Relaxed structures from a DFT study of N at the coincidence interface of Ru(0001) with O-terminated α-quartz SiO2(0001)

They can include metastable forms and reference structures, such as a clean host or a free molecule. Learned potentials proposed many of the starting structures, and made any amorphous part.

A slab (NO48Ru91Si20), relaxed in r2SCAN with the first 25 atoms held:
160
Lattice="9.4652 2.342 0 -6.7608 7.0261 0 0 0 37.14" pbc="T T F"
Si 2.09 1.326 15.209
Si 6.592 3.058 15.228
Si 3.557 6.033 15.206
Si -1.089 5.077 15.303
O 6.552 4.449 16.041
O 3.452 4.636 15.992
O 1.813 2.608 16.143
O -4.709 7.048 16.205
O 6.249 1.89 16.342
O -1.665 6.231 16.326
O 3.222 7.204 16.305
O -0.812 3.856 16.372
Ru -3.401 7.061 17.901
Ru -0.624 2.4 18.028
Ru 2.076 2.408 18.04
Ru 4.856 2.367 17.996
Ru -1.95 4.682 17.99
Ru 0.694 4.678 18.018
Ru 3.458 4.68 17.973
Ru 6.185 4.686 17.969
Ru 2.101 7.044 17.993
Ru -5.979 7.071 17.987
Ru -0.599 7.055 17.959
Ru 4.692 7.06 17.988
Ru 7.449 2.318 18.052
N -2.711 3.619 6.111
O -0.341 0.452 6.489
O -3.817 4.617 6.501
O 0.629 6.094 6.47
O 3.8 2.397 6.646
O -2.196 3.121 7.006
O 0.096 7.348 7.261
O 3.49 3.722 7.442
Si 0.238 0.218 7.931
Si -4.223 4.956 8.042
O -5.436 6.01 8.059
Si 0.699 6.079 8.098
Si 4.335 2.533 8.181
O 5.882 2.73 8.493
O 1.072 1.477 8.584
O -0.294 5.138 8.909
O -2.916 5.442 8.897
O 4.706 5.98 8.855
O 2.076 6.202 8.866
O 8.492 2.327 9.049
O 3.608 1.69 9.343
Si 7.008 2.411 9.623
Si 2.063 1.449 9.834
Si -1.643 5.022 9.789
Si 3.389 5.982 9.773
O -1.675 3.508 10.333
O -0.118 7.989 10.269
O 3.303 4.553 10.515
O -4.762 7.097 10.67
O 6.8 3.497 10.815
O 1.63 2.606 10.878
O 3.454 7.112 10.918
O -1.536 5.987 11.093
Si -2.166 2.523 11.501
Si 2.358 3.828 11.606
Si -0.846 7.364 11.566
Si -5.467 6.072 11.682
O 4.778 1.304 12.174
O 1.227 4.813 12.205
O 6.127 5.611 12.342
O 2.686 9.048 12.396
O -1.004 2.143 12.568
O 0.261 7.142 12.739
O 3.263 3.347 12.845
O -4.324 5.678 12.769
Si -0.399 0.893 13.386
Si 4.285 2.237 13.386
Si -3.546 4.436 13.441
Si 1.118 5.928 13.365
O 2.591 6.283 13.919
O 5.53 3.016 14.033
O 0.983 1.352 14.061
O -2.114 4.855 14.088
O 3.556 1.348 14.524
O 8.05 2.774 14.567
O 0.346 5.42 14.694
O 5.052 6.259 14.685
Ru -0.61 0.801 20.037
Ru 2.095 0.801 20.029
Ru -1.986 3.145 20.042
Ru 3.448 3.147 20.047
Ru -3.328 5.505 20.006
Ru -0.628 5.506 20.025
Ru 2.084 5.487 20.019
Ru 4.794 5.493 20.021
Ru -1.967 7.826 20.02
Ru 3.419 7.838 20.048
Ru 0.734 3.144 20.063
Ru 6.14 3.17 20.056
Ru 0.732 7.831 20.07
Ru -0.624 2.371 22.185
Ru 2.091 2.371 22.174
Ru 4.784 2.37 22.171
Ru 7.498 2.381 22.186
Ru -1.984 4.718 22.159
Ru 0.738 4.719 22.169
Ru 3.438 4.716 22.176
Ru 6.129 4.725 22.176
Ru 2.083 7.048 22.174
Ru -6.029 7.063 22.179
Ru -3.32 7.058 22.165
Ru -0.623 7.057 22.17
Ru 4.79 7.055 22.168
Ru -0.618 0.813 24.32
Ru 2.087 0.81 24.323
Ru -1.971 3.155 24.32
Ru 0.731 3.155 24.322
Ru 3.437 3.156 24.319
Ru 6.139 3.154 24.325
Ru -3.326 5.498 24.317
Ru -0.622 5.495 24.313
Ru 2.084 5.495 24.321
Ru 4.787 5.499 24.319
Ru -1.973 7.837 24.321
Ru 0.731 7.838 24.32
Ru 3.437 7.837 24.323
Ru -0.621 2.375 26.457
Ru 2.084 2.375 26.454
Ru 4.789 2.374 26.454
Ru 7.493 2.373 26.457
Ru -1.972 4.717 26.451
Ru 0.73 4.716 26.451
Ru 3.437 4.716 26.457
Ru 6.141 4.717 26.451
Ru -6.028 7.059 26.455
Ru -3.324 7.058 26.453
Ru -0.62 7.057 26.451
Ru 2.085 7.059 26.452
Ru 4.788 7.059 26.453
Ru -0.619 0.812 28.59
Ru 2.085 0.814 28.59
Ru -1.972 3.156 28.59
Ru 0.734 3.155 28.591
Ru 3.437 3.154 28.59
Ru 6.141 3.156 28.591
Ru -3.323 5.497 28.591
Ru -0.62 5.497 28.59
Ru 2.084 5.498 28.589
Ru 4.79 5.497 28.589
Ru -1.971 7.838 28.591
Ru 0.733 7.839 28.59
Ru 3.437 7.839 28.592
Ru -0.621 2.376 30.637
Ru 2.084 2.377 30.638
Ru 4.789 2.376 30.637
Ru 7.493 2.376 30.638
Ru -1.971 4.719 30.637
Ru 0.733 4.715 30.637
Ru 3.437 4.719 30.639
Ru 6.141 4.716 30.637
Ru -6.029 7.06 30.638
Ru -3.323 7.059 30.637
Ru -0.621 7.06 30.637
Ru 2.087 7.06 30.637
Ru 4.787 7.059 30.638

A slab (O48Ru91Si20), relaxed in r2SCAN with the first 25 atoms held:
159
Lattice="9.4652 2.342 0 -6.7608 7.0261 0 0 0 37.14" pbc="T T F"
Si 2.09 1.326 15.209
Si 6.592 3.058 15.228
Si 3.557 6.033 15.206
Si -1.089 5.077 15.303
O 6.552 4.449 16.041
O 3.452 4.636 15.992
O 1.813 2.608 16.143
O -4.709 7.048 16.205
O 6.249 1.89 16.342
O -1.665 6.231 16.326
O 3.222 7.204 16.305
O -0.812 3.856 16.372
Ru -3.401 7.061 17.901
Ru -0.624 2.4 18.028
Ru 2.076 2.408 18.04
Ru 4.856 2.367 17.996
Ru -1.95 4.682 17.99
Ru 0.694 4.678 18.018
Ru 3.458 4.68 17.973
Ru 6.185 4.686 17.969
Ru 2.101 7.044 17.993
Ru -5.979 7.071 17.987
Ru -0.599 7.055 17.959
Ru 4.692 7.06 17.988
Ru 7.449 2.318 18.052
O -0.332 0.485 6.463
O -3.794 4.537 6.534
O 0.622 6.113 6.452
O -2.837 3.64 6.638
O 3.774 2.432 6.661
O 0.062 7.353 7.269
O 3.462 3.741 7.499
Si 0.23 0.249 7.904
O -5.415 6.035 7.994
Si -4.232 4.986 8.131
Si 0.697 6.084 8.075
Si 4.326 2.54 8.19
O 5.875 2.733 8.5
O 1.073 1.482 8.588
O 2.08 6.224 8.838
O -0.267 5.129 8.907
O -2.887 5.465 8.881
O 4.7 6.008 8.9
O 8.496 2.322 9.026
O 3.61 1.671 9.346
Si 7.014 2.412 9.611
Si 2.066 1.431 9.835
Si -1.614 5.022 9.782
Si 3.353 5.978 9.788
O -1.681 3.51 10.32
O -0.106 7.991 10.266
O 3.266 4.539 10.499
O -4.772 7.055 10.636
O 6.816 3.497 10.807
O 1.636 2.565 10.906
O 3.417 7.099 10.939
O -1.524 5.988 11.083
Si -2.164 2.525 11.496
Si 2.348 3.809 11.613
Si -0.835 7.366 11.562
Si -5.48 6.064 11.684
O 4.784 1.299 12.172
O 1.219 4.794 12.212
O 6.127 5.615 12.332
O 2.684 9.063 12.39
O -1.002 2.156 12.567
O 0.272 7.136 12.731
O 3.277 3.35 12.84
O -4.329 5.675 12.762
Si -0.399 0.904 13.387
Si 4.29 2.233 13.385
Si -3.546 4.436 13.439
Si 1.119 5.92 13.365
O 2.593 6.277 13.914
O 5.535 3.013 14.029
O 0.985 1.358 14.057
O -2.113 4.856 14.083
O 3.554 1.345 14.518
O 8.05 2.78 14.564
O 0.345 5.422 14.694
O 5.052 6.257 14.68
Ru -0.61 0.801 20.036
Ru 2.095 0.801 20.029
Ru -1.986 3.145 20.042
Ru 3.448 3.147 20.046
Ru -3.328 5.505 20.005
Ru -0.628 5.506 20.025
Ru 2.084 5.487 20.019
Ru 4.794 5.493 20.02
Ru -1.967 7.825 20.02
Ru 3.419 7.838 20.049
Ru 0.734 3.144 20.063
Ru 6.14 3.169 20.056
Ru 0.732 7.831 20.069
Ru -0.624 2.371 22.184
Ru 2.092 2.371 22.174
Ru 4.784 2.37 22.171
Ru 7.498 2.381 22.186
Ru -1.984 4.718 22.159
Ru 0.738 4.719 22.169
Ru 3.438 4.716 22.176
Ru 6.129 4.725 22.176
Ru 2.083 7.048 22.174
Ru -6.029 7.063 22.179
Ru -3.32 7.057 22.165
Ru -0.623 7.057 22.17
Ru 4.79 7.055 22.167
Ru -0.618 0.813 24.32
Ru 2.087 0.81 24.323
Ru -1.971 3.155 24.32
Ru 0.731 3.155 24.322
Ru 3.437 3.156 24.319
Ru 6.139 3.154 24.325
Ru -3.326 5.498 24.316
Ru -0.622 5.495 24.313
Ru 2.084 5.495 24.321
Ru 4.787 5.499 24.319
Ru -1.973 7.837 24.321
Ru 0.731 7.838 24.319
Ru 3.437 7.836 24.323
Ru -0.621 2.375 26.456
Ru 2.084 2.374 26.454
Ru 4.789 2.374 26.454
Ru 7.493 2.373 26.457
Ru -1.972 4.717 26.451
Ru 0.73 4.716 26.451
Ru 3.437 4.716 26.457
Ru 6.141 4.717 26.451
Ru -6.028 7.059 26.455
Ru -3.323 7.057 26.453
Ru -0.62 7.057 26.451
Ru 2.085 7.059 26.451
Ru 4.788 7.059 26.453
Ru -0.619 0.812 28.589
Ru 2.085 0.813 28.59
Ru -1.972 3.155 28.59
Ru 0.734 3.155 28.591
Ru 3.437 3.154 28.59
Ru 6.141 3.156 28.591
Ru -3.323 5.497 28.591
Ru -0.62 5.497 28.59
Ru 2.084 5.497 28.589
Ru 4.79 5.497 28.589
Ru -1.971 7.838 28.591
Ru 0.733 7.838 28.59
Ru 3.437 7.838 28.591
Ru -0.621 2.376 30.637
Ru 2.084 2.377 30.638
Ru 4.789 2.376 30.637
Ru 7.494 2.375 30.638
Ru -1.971 4.719 30.637
Ru 0.733 4.714 30.637
Ru 3.437 4.718 30.639
Ru 6.141 4.715 30.637
Ru -6.028 7.06 30.637
Ru -3.323 7.059 30.637
Ru -0.621 7.06 30.637
Ru 2.088 7.06 30.637
Ru 4.787 7.059 30.638

A slab (NO48Ru91Si20), relaxed in r2SCAN with the first 25 atoms held:
160
Lattice="9.4652 2.342 0 -6.7608 7.0261 0 0 0 37.14" pbc="T T F"
Si 2.09 1.326 15.209
Si 6.592 3.058 15.228
Si 3.557 6.033 15.206
Si -1.089 5.077 15.303
O 6.552 4.449 16.041
O 3.452 4.636 15.992
O 1.813 2.608 16.143
O -4.709 7.048 16.205
O 6.249 1.89 16.342
O -1.665 6.231 16.326
O 3.222 7.204 16.305
O -0.812 3.856 16.372
Ru -3.401 7.061 17.901
Ru -0.624 2.4 18.028
Ru 2.076 2.408 18.04
Ru 4.856 2.367 17.996
Ru -1.95 4.682 17.99
Ru 0.694 4.678 18.018
Ru 3.458 4.68 17.973
Ru 6.185 4.686 17.969
Ru 2.101 7.044 17.993
Ru -5.979 7.071 17.987
Ru -0.599 7.055 17.959
Ru 4.692 7.06 17.988
Ru 7.449 2.318 18.052
O -1.026 1.625 6.492
O 3.57 2.669 6.599
O -4.171 4.883 6.568
O 0.581 6.06 6.555
O 0.004 7.236 7.496
O -1.49 2.717 7.585
O 3.1 3.803 7.643
O -4.777 6.006 7.558
Si -0.61 1.426 8.043
Si 4.047 2.577 8.144
Si -3.839 4.815 8.147
Si 0.905 6.047 8.14
O 0.889 1.577 8.553
O 5.558 2.838 8.574
O -2.412 5.198 8.743
O 2.35 6.383 8.725
O 8.15 2.68 8.994
O 4.938 6.064 9.122
O 3.422 1.505 9.175
O 0.191 5.013 9.154
Si 6.695 2.541 9.673
Si 1.922 1.339 9.763
Si -1.27 4.87 9.828
Si 3.472 5.971 9.802
O -0.184 8.073 10.274
O -1.431 3.368 10.4
O 3.215 4.48 10.376
O -4.973 6.91 10.443
O 1.65 2.448 10.911
O 6.559 3.593 10.897
O -1.414 5.909 11.066
O 3.398 6.97 11.068
Si 2.362 3.745 11.547
Si -2.197 2.539 11.56
Si -0.809 7.32 11.562
Si -5.544 6.023 11.674
O 1.247 4.711 12.203
O -1.981 8.205 12.214
O 6.139 5.785 12.268
O 2.642 9.065 12.368
O -1.114 2.094 12.668
O 3.358 3.321 12.732
O -4.346 5.785 12.748
O 0.352 7.097 12.669
Si 1.144 5.862 13.339
Si -0.417 0.86 13.432
Si 4.316 2.205 13.368
Si -3.562 4.539 13.432
O 2.599 6.242 13.906
O 0.984 1.333 14.049
O 5.572 2.992 13.992
O -2.13 4.924 14.084
O 3.552 1.376 14.518
O 8.067 2.717 14.623
O 5.039 6.294 14.643
O 0.336 5.39 14.654
Ru -0.611 0.801 20.036
Ru 2.096 0.801 20.028
Ru -1.986 3.144 20.041
Ru 3.449 3.147 20.046
Ru 6.14 3.17 20.048
Ru -3.328 5.504 20.004
Ru -0.628 5.506 20.026
Ru 2.084 5.487 20.019
Ru 4.795 5.492 20.019
Ru -1.966 7.826 20.02
Ru 3.419 7.839 20.049
Ru 0.735 3.143 20.063
Ru 0.732 7.832 20.069
Ru -0.622 2.37 22.18
Ru 2.095 2.369 22.173
Ru 4.785 2.37 22.178
Ru 7.498 2.38 22.192
Ru -1.985 4.716 22.16
Ru 0.74 4.718 22.167
Ru 3.44 4.715 22.171
Ru 6.131 4.724 22.183
Ru 2.085 7.05 22.174
Ru -6.028 7.063 22.177
Ru -3.318 7.058 22.163
Ru -0.622 7.056 22.165
Ru 4.792 7.053 22.165
Ru -0.614 0.811 24.322
Ru 2.09 0.808 24.322
Ru -1.97 3.156 24.324
Ru 0.735 3.154 24.318
Ru 3.437 3.154 24.322
Ru 6.141 3.153 24.316
Ru -3.327 5.498 24.315
Ru -0.622 5.494 24.308
Ru 2.086 5.496 24.316
Ru 4.789 5.501 24.322
Ru -1.972 7.834 24.324
Ru 0.734 7.837 24.323
Ru 3.44 7.837 24.322
Ru -0.618 2.373 26.439
Ru 0.733 4.716 26.441
Ru 3.44 4.715 26.44
Ru -0.617 7.056 26.435
Ru 2.09 2.375 26.455
Ru 4.789 2.372 26.454
Ru 7.498 2.371 26.457
Ru -1.971 4.714 26.452
Ru 6.142 4.719 26.452
Ru -6.027 7.061 26.459
Ru -3.318 7.056 26.457
Ru 2.085 7.061 26.453
Ru 4.788 7.055 26.458
Ru 6.144 3.155 28.537
Ru -0.623 0.812 28.606
Ru 2.09 0.809 28.587
Ru 3.442 3.149 28.6
Ru -1.975 3.155 28.6
Ru 0.743 3.157 28.583
Ru -3.326 5.496 28.589
Ru -0.62 5.489 28.583
Ru 2.08 5.502 28.582
Ru 4.793 5.491 28.606
Ru -1.966 7.842 28.608
Ru 0.737 7.843 28.601
Ru 3.441 7.842 28.589
Ru -0.554 2.418 30.627
Ru 2.097 2.365 30.642
Ru -1.982 4.712 30.64
Ru 0.734 4.714 30.633
Ru 3.369 4.75 30.628
Ru -0.612 6.982 30.627
Ru 4.785 7.039 30.646
Ru -6.04 7.071 30.645
Ru -3.303 7.064 30.644
Ru 2.094 7.075 30.64
Ru 4.719 2.331 30.703
Ru 7.569 2.334 30.703
Ru 6.141 4.798 30.702
N 6.144 3.154 31.676

A slab (NO48Ru91Si20), relaxed in r2SCAN with the first 25 atoms held:
160
Lattice="9.4652 2.342 0 -6.7608 7.0261 0 0 0 37.14" pbc="T T F"
Si 2.09 1.326 15.209
Si 6.592 3.058 15.228
Si 3.557 6.033 15.206
Si -1.089 5.077 15.303
O 6.552 4.449 16.041
O 3.452 4.636 15.992
O 1.813 2.608 16.143
O -4.709 7.048 16.205
O 6.249 1.89 16.342
O -1.665 6.231 16.326
O 3.222 7.204 16.305
O -0.812 3.856 16.372
Ru -3.401 7.061 17.901
Ru -0.624 2.4 18.028
Ru 2.076 2.408 18.04
Ru 4.856 2.367 17.996
Ru -1.95 4.682 17.99
Ru 0.694 4.678 18.018
Ru 3.458 4.68 17.973
Ru 6.185 4.686 17.969
Ru 2.101 7.044 17.993
Ru -5.979 7.071 17.987
Ru -0.599 7.055 17.959
Ru 4.692 7.06 17.988
Ru 7.449 2.318 18.052
N 1.832 4.792 6.021
O 0.782 5.847 6.435
O -0.826 1.303 6.518
O -4.042 4.902 6.45
O 4.173 1.718 6.617
O 2.352 4.28 6.903
O -1.093 2.623 7.342
O -4.653 6.114 7.253
Si 4.864 1.45 8.003
Si 0.426 6.198 7.986
O -0.778 7.264 8.008
Si -0.338 1.369 8.071
Si -4.072 4.826 8.076
O 1.197 1.475 8.465
O 5.72 2.719 8.622
O -0.109 4.9 8.823
O 4.377 6.178 8.798
O 1.784 6.636 8.796
O -2.754 4.98 8.938
O 3.738 1.145 9.198
O 8.335 2.868 9.182
Si 2.216 1.188 9.697
Si 3.025 6.115 9.685
Si 6.833 2.626 9.765
Si -1.39 4.848 9.785
O 2.86 4.599 10.21
O -4.93 6.788 10.375
O -1.352 3.408 10.508
O 0.052 8.214 10.491
O 1.883 2.291 10.847
O 6.537 3.712 10.925
O -1.36 5.999 10.918
O 3.233 7.003 11.027
Si 2.376 3.698 11.452
Si -2.188 2.604 11.626
Si -5.605 6.018 11.627
Si -0.723 7.326 11.572
O -3.334 3.517 12.286
O 1.231 4.493 12.294
O -1.916 8.146 12.273
O 2.619 9.145 12.312
O 3.53 3.384 12.538
O 0.376 6.946 12.693
O -1.159 2.14 12.777
O -4.452 5.781 12.763
Si 4.344 2.237 13.31
Si -0.436 0.868 13.443
Si 1.163 5.717 13.35
Si -3.593 4.592 13.451
O 2.617 6.156 13.893
O 5.571 3.02 14.002
O 0.959 1.318 14.083
O -2.149 4.99 14.091
O 3.515 1.463 14.466
O 8.063 2.68 14.636
O 0.365 5.327 14.702
O 5.05 6.331 14.69
Ru -0.61 0.801 20.036
Ru 2.095 0.801 20.029
Ru -1.986 3.145 20.042
Ru 3.448 3.148 20.047
Ru -3.328 5.505 20.006
Ru -0.628 5.506 20.025
Ru 2.084 5.487 20.019
Ru 4.794 5.493 20.02
Ru -1.967 7.826 20.02
Ru 3.419 7.838 20.048
Ru 0.734 3.144 20.063
Ru 6.14 3.169 20.056
Ru 0.733 7.832 20.07
Ru -0.624 2.371 22.184
Ru 2.092 2.371 22.174
Ru 4.784 2.37 22.171
Ru 7.498 2.381 22.186
Ru -1.985 4.718 22.159
Ru 0.738 4.719 22.169
Ru 3.438 4.716 22.176
Ru 6.129 4.725 22.176
Ru 2.083 7.048 22.174
Ru -6.029 7.063 22.179
Ru -3.32 7.058 22.165
Ru -0.623 7.057 22.17
Ru 4.79 7.055 22.168
Ru -0.618 0.813 24.32
Ru 2.087 0.81 24.323
Ru -1.971 3.155 24.32
Ru 0.731 3.155 24.322
Ru 3.437 3.156 24.319
Ru 6.139 3.154 24.325
Ru -3.326 5.498 24.317
Ru -0.622 5.495 24.313
Ru 2.084 5.495 24.321
Ru 4.787 5.499 24.319
Ru -1.973 7.837 24.321
Ru 0.731 7.838 24.32
Ru 3.437 7.837 24.323
Ru -0.621 2.375 26.456
Ru 2.084 2.375 26.454
Ru 4.789 2.374 26.454
Ru 7.493 2.373 26.457
Ru -1.972 4.717 26.451
Ru 0.73 4.716 26.452
Ru 3.437 4.716 26.457
Ru 6.141 4.717 26.451
Ru -6.028 7.059 26.455
Ru -3.324 7.058 26.453
Ru -0.62 7.057 26.451
Ru 2.085 7.059 26.452
Ru 4.788 7.059 26.453
Ru -0.619 0.812 28.59
Ru 2.085 0.813 28.59
Ru -1.972 3.155 28.59
Ru 0.734 3.155 28.591
Ru 3.437 3.154 28.59
Ru 6.141 3.156 28.591
Ru -3.323 5.497 28.592
Ru -0.62 5.497 28.59
Ru 2.084 5.498 28.589
Ru 4.79 5.497 28.589
Ru -1.971 7.838 28.591
Ru 0.733 7.839 28.59
Ru 3.437 7.839 28.592
Ru -0.621 2.376 30.637
Ru 2.084 2.377 30.638
Ru 4.789 2.376 30.637
Ru 7.494 2.375 30.638
Ru -1.971 4.719 30.637
Ru 0.733 4.715 30.637
Ru 3.437 4.718 30.639
Ru 6.141 4.716 30.637
Ru -6.029 7.06 30.638
Ru -3.323 7.059 30.637
Ru -0.621 7.06 30.637
Ru 2.088 7.06 30.637
Ru 4.787 7.059 30.638

A slab (O48Ru91Si20), relaxed in r2SCAN with the first 25 atoms held:
159
Lattice="9.4652 2.342 0 -6.7608 7.0261 0 0 0 37.14" pbc="T T F"
Si 2.09 1.326 15.209
Si 6.592 3.058 15.228
Si 3.557 6.033 15.206
Si -1.089 5.077 15.303
O 6.552 4.449 16.041
O 3.452 4.636 15.992
O 1.813 2.608 16.143
O -4.709 7.048 16.205
O 6.249 1.89 16.342
O -1.665 6.231 16.326
O 3.222 7.204 16.305
O -0.812 3.856 16.372
Ru -3.401 7.061 17.901
Ru -0.624 2.4 18.028
Ru 2.076 2.408 18.04
Ru 4.856 2.367 17.996
Ru -1.95 4.682 17.99
Ru 0.694 4.678 18.018
Ru 3.458 4.68 17.973
Ru 6.185 4.686 17.969
Ru 2.101 7.044 17.993
Ru -5.979 7.071 17.987
Ru -0.599 7.055 17.959
Ru 4.692 7.06 17.988
Ru 7.449 2.318 18.052
O -4.02 4.919 6.429
O 1.693 4.807 6.543
O 0.788 5.754 6.475
O -0.876 1.352 6.553
O 4.175 1.788 6.598
O -4.667 6.12 7.247
O -1.144 2.644 7.436
O -0.757 7.305 7.925
Si 4.856 1.496 7.975
Si -4.067 4.832 8.049
Si -0.353 1.376 8.093
Si 0.414 6.243 8.083
O 1.188 1.473 8.466
O 5.729 2.73 8.635
O 4.398 6.171 8.78
O 1.814 6.664 8.773
O -0.119 4.95 8.887
O -2.757 5.003 8.927
O 3.746 1.144 9.173
O 8.345 2.835 9.199
Si 2.226 1.193 9.682
Si 3.055 6.119 9.67
Si 6.84 2.602 9.775
Si -1.429 4.848 9.816
O 2.858 4.61 10.194
O -4.911 6.799 10.377
O -1.386 3.392 10.498
O 0.028 8.164 10.457
O 1.9 2.301 10.832
O 6.554 3.663 10.961
O -1.405 5.984 10.962
O 3.248 7.012 11.007
Si 2.38 3.709 11.442
Si -2.192 2.583 11.637
Si -5.592 6.025 11.621
Si -0.742 7.319 11.583
O -3.34 3.498 12.292
O 1.231 4.507 12.276
O -1.919 8.169 12.266
O 2.625 9.144 12.305
O 3.53 3.403 12.533
O 0.369 6.95 12.693
O -1.141 2.146 12.777
O -4.444 5.774 12.755
Si 4.34 2.254 13.311
Si 1.162 5.721 13.348
Si -0.432 0.864 13.441
Si -3.591 4.585 13.451
O 2.617 6.157 13.889
O 5.568 3.03 14.002
O 0.962 1.31 14.081
O -2.146 4.985 14.087
O 3.511 1.471 14.459
O 8.059 2.676 14.625
O 0.364 5.322 14.695
O 5.049 6.331 14.689
Ru -0.61 0.801 20.036
Ru 2.095 0.801 20.029
Ru -1.986 3.145 20.041
Ru 3.448 3.148 20.047
Ru -3.328 5.505 20.006
Ru -0.628 5.506 20.025
Ru 2.084 5.487 20.019
Ru 4.794 5.493 20.02
Ru -1.967 7.826 20.02
Ru 3.419 7.838 20.048
Ru 0.734 3.144 20.063
Ru 6.14 3.169 20.056
Ru 0.732 7.831 20.07
Ru -0.624 2.371 22.184
Ru 2.092 2.371 22.174
Ru 4.784 2.37 22.171
Ru 7.498 2.381 22.186
Ru -1.985 4.718 22.159
Ru 0.738 4.719 22.169
Ru 3.438 4.716 22.176
Ru 6.129 4.725 22.176
Ru 2.083 7.048 22.174
Ru -6.029 7.063 22.179
Ru -3.32 7.057 22.165
Ru -0.624 7.057 22.17
Ru 4.79 7.055 22.167
Ru -0.618 0.813 24.32
Ru 2.087 0.81 24.323
Ru -1.971 3.155 24.32
Ru 0.731 3.155 24.322
Ru 3.437 3.156 24.319
Ru 6.139 3.154 24.324
Ru -3.326 5.498 24.316
Ru -0.622 5.495 24.313
Ru 2.084 5.495 24.32
Ru 4.787 5.499 24.319
Ru -1.973 7.837 24.321
Ru 0.731 7.838 24.319
Ru 3.437 7.836 24.323
Ru -0.621 2.375 26.456
Ru 2.084 2.374 26.454
Ru 4.789 2.374 26.454
Ru 7.493 2.373 26.457
Ru -1.972 4.717 26.451
Ru 0.73 4.716 26.451
Ru 3.437 4.716 26.457
Ru 6.141 4.717 26.451
Ru -6.028 7.059 26.455
Ru -3.324 7.057 26.453
Ru -0.62 7.057 26.451
Ru 2.085 7.059 26.451
Ru 4.788 7.059 26.453
Ru -0.619 0.812 28.589
Ru 2.085 0.813 28.59
Ru -1.972 3.155 28.59
Ru 0.734 3.155 28.591
Ru 3.437 3.154 28.59
Ru 6.141 3.156 28.591
Ru -3.323 5.497 28.591
Ru -0.62 5.497 28.59
Ru 2.084 5.497 28.589
Ru 4.79 5.497 28.589
Ru -1.971 7.838 28.591
Ru 0.733 7.839 28.59
Ru 3.437 7.839 28.591
Ru -0.621 2.376 30.637
Ru 2.084 2.377 30.638
Ru 4.789 2.376 30.637
Ru 7.494 2.375 30.637
Ru -1.971 4.719 30.637
Ru 0.733 4.714 30.637
Ru 3.437 4.718 30.639
Ru 6.141 4.715 30.637
Ru -6.029 7.06 30.637
Ru -3.323 7.059 30.637
Ru -0.621 7.06 30.637
Ru 2.088 7.06 30.637
Ru 4.787 7.059 30.638
